Relaxed structures from a DFT study of perovskite SrTiO3 with 1 Ga for Ti and 1 interstitial H in 8 formula units; lowest arrangement found, stress-free

They can include metastable forms, forms that only their symmetry keeps from distorting, and reference structures, such as a clean host or a free molecule. Many lattices were held, and may come from another functional. Learned potentials proposed many of the starting structures, and made any amorphous part.

A crystal, started in the perovskite structure (1 Ga, 1 H, 24 O, 8 Sr and 7 Ti atoms), loosely relaxed in PBEsol with the lattice free:
41
Lattice="7.7597 0.0088 0.0072 0.0088 7.8495 0.0005 0.0072 0.0005 7.8013" pbc="T T T"
Sr 3.945 0.076 0.038
Sr 7.717 0.092 0.046
Sr 3.952 3.863 0.046
O 1.547 5.752 0.007
Sr 7.686 3.819 0.055
O 3.819 5.858 1.669
Ti 1.985 5.918 1.826
O 1.914 7.792 1.836
O 7.758 1.94 1.889
O 5.796 3.949 1.932
O 3.83 1.936 2.038
Ti 1.931 2.003 1.965
Ga 5.79 1.951 1.959
O 1.909 3.908 2.036
Ti 5.883 5.88 2.044
O 5.793 7.794 1.966
O 7.76 5.874 2.339
Sr 3.906 0.08 3.899
Sr 7.668 0.151 3.89
O 1.839 1.831 3.915
O 5.86 1.96 3.933
Sr 7.668 3.772 3.888
Sr 3.895 3.877 3.897
O 2.175 5.94 3.91
O 5.482 5.856 3.903
H 1.185 5.877 3.957
O 7.763 5.88 5.452
O 3.853 1.939 5.776
O 1.902 3.897 5.775
O 5.79 7.815 5.828
O 7.741 1.919 5.936
Ti 1.932 2.02 5.873
Ti 5.799 1.98 5.866
O 5.816 3.911 5.864
Ti 5.922 5.904 5.88
Ti 2.012 5.931 6.005
O 1.935 7.791 5.989
O 3.836 5.835 6.146
O 5.725 1.933 7.78
O 2.005 2.021 7.801
O 6.11 5.889 7.772

A crystal, started in the perovskite structure (1 Ga, 1 H, 24 O, 8 Sr and 7 Ti atoms), relaxed in PBEsol with the lattice free:
41
Lattice="7.8247 -0.0025 0.0038 -0.0025 7.836 -0.0016 0.0038 -0.0016 7.7411" pbc="T T T"
O 1.62 1.965 0.007
O 3.851 1.973 1.617
O 7.763 5.889 1.759
O 1.893 0.003 1.919
O 5.796 0.018 1.91
Ti 2.001 1.958 1.914
O 1.888 3.936 1.913
O 5.798 3.935 1.908
Ti 1.948 5.878 1.887
Ti 5.872 5.861 1.885
Ti 5.863 1.943 1.993
O 3.851 5.887 2.033
O 7.723 1.969 2.204
O 2.235 1.97 3.838
Sr 0.024 3.963 3.84
Sr 3.87 4.036 3.788
O 1.766 5.882 3.83
O 5.949 5.895 3.834
Sr 3.877 7.725 3.793
Sr 0.023 7.793 3.843
O 5.426 1.975 3.869
H 3.926 1.969 5.024
O 7.758 1.976 5.464
O 3.866 5.894 5.634
O 5.834 0.026 5.777
Ti 5.989 1.936 5.835
Ga 1.835 1.964 5.801
O 5.815 3.924 5.775
O 1.89 3.954 5.788
Ti 1.956 5.883 5.772
Ti 5.879 5.851 5.777
O 1.875 7.815 5.782
O 7.755 5.879 5.925
O 3.847 1.964 6.011
O 6.064 1.975 7.7
Sr 0.02 3.929 7.736
Sr 3.886 3.943 7.691
O 2.049 5.888 7.722
O 5.655 5.895 7.713
Sr 0.016 7.818 7.735
Sr 3.885 7.81 7.692

A crystal, started in the perovskite structure (GaSr8Ti7HO24), relaxed in r2SCAN+rVV10 with the lattice free:
{"group": "Pm", "cell": {"a": 7.76, "b": 7.835, "c": 7.834, "beta": 90.01}, "sites": [["Ga", "1a", 0.2501, 0, 0.234], ["H", "1a", 0.3516, 0, 0.4966], ["O", "1a", 0.0059, 0, 0.7706], ["O", "1a", 0.2266, 0, 0.4912], ["O", "1a", 0.2892, 0, 0.9916], ["O", "1a", 0.5012, 0, 0.6996], ["O", "1a", 0.5035, 0, 0.2816], ["O", "1a", 0.72, 0, 0.9881], ["O", "1a", 0.7867, 0, 0.4926], ["O", "1a", 0.9995, 0, 0.2122], ["O", "1b", 0.0024, 0.5, 0.257], ["O", "1b", 0.004, 0.5, 0.7285], ["O", "1b", 0.2401, 0.5, 0.9913], ["O", "1b", 0.2675, 0.5, 0.4942], ["O", "1b", 0.5049, 0.5, 0.7561], ["O", "1b", 0.5051, 0.5, 0.2309], ["O", "1b", 0.7423, 0.5, 0.4928], ["O", "1b", 0.7681, 0.5, 0.9928], ["O", "2c", 0.2526, 0.2531, 0.2413], ["O", "2c", 0.2545, 0.2488, 0.7439], ["O", "2c", 0.7526, 0.251, 0.2423], ["O", "2c", 0.7539, 0.25, 0.7419], ["Sr", "2c", 0.0009, 0.2516, 0.0012], ["Sr", "2c", 0.0062, 0.2528, 0.4956], ["Sr", "2c", 0.5035, 0.2549, 0.0025], ["Sr", "2c", 0.5104, 0.2644, 0.4949], ["Ti", "1a", 0.2474, 0, 0.7645], ["Ti", "1a", 0.744, 0, 0.749], ["Ti", "1a", 0.7524, 0, 0.2547], ["Ti", "1b", 0.2541, 0.5, 0.7505], ["Ti", "1b", 0.2542, 0.5, 0.2492], ["Ti", "1b", 0.7563, 0.5, 0.2482], ["Ti", "1b", 0.7566, 0.5, 0.7501]]}

A crystal, started in the perovskite structure (GaSr8Ti7HO24), relaxed in LDA with the lattice free:
{"group": "Pm", "cell": {"a": 7.669, "b": 7.771, "c": 7.729, "beta": 90.05}, "sites": [["Ga", "1a", 0.2509, 0, 0.2349], ["H", "1a", 0.3525, 0, 0.5027], ["O", "1a", 0.0048, 0, 0.7763], ["O", "1a", 0.2233, 0, 0.4922], ["O", "1a", 0.2963, 0, 0.9923], ["O", "1a", 0.4997, 0, 0.6923], ["O", "1a", 0.504, 0, 0.288], ["O", "1a", 0.7149, 0, 0.9894], ["O", "1a", 0.7918, 0, 0.4938], ["O", "1a", 0.9996, 0, 0.2075], ["O", "1b", 0.0026, 0.5, 0.2665], ["O", "1b", 0.0038, 0.5, 0.7207], ["O", "1b", 0.2315, 0.5, 0.9925], ["O", "1b", 0.2752, 0.5, 0.4954], ["O", "1b", 0.5047, 0.5, 0.7649], ["O", "1b", 0.5052, 0.5, 0.2241], ["O", "1b", 0.7347, 0.5, 0.4939], ["O", "1b", 0.7763, 0.5, 0.9937], ["O", "2c", 0.2528, 0.2532, 0.2416], ["O", "2c", 0.2538, 0.2488, 0.745], ["O", "2c", 0.7527, 0.2509, 0.2426], ["O", "2c", 0.7531, 0.2498, 0.7424], ["Sr", "2c", 0.0008, 0.2517, 0.0003], ["Sr", "2c", 0.0064, 0.2525, 0.4946], ["Sr", "2c", 0.5037, 0.2556, 0.0009], ["Sr", "2c", 0.51, 0.2644, 0.4932], ["Ti", "1a", 0.2471, 0, 0.7648], ["Ti", "1a", 0.744, 0, 0.7463], ["Ti", "1a", 0.7522, 0, 0.252], ["Ti", "1b", 0.2539, 0.5, 0.2469], ["Ti", "1b", 0.254, 0.5, 0.7483], ["Ti", "1b", 0.7563, 0.5, 0.2464], ["Ti", "1b", 0.7565, 0.5, 0.7478]]}
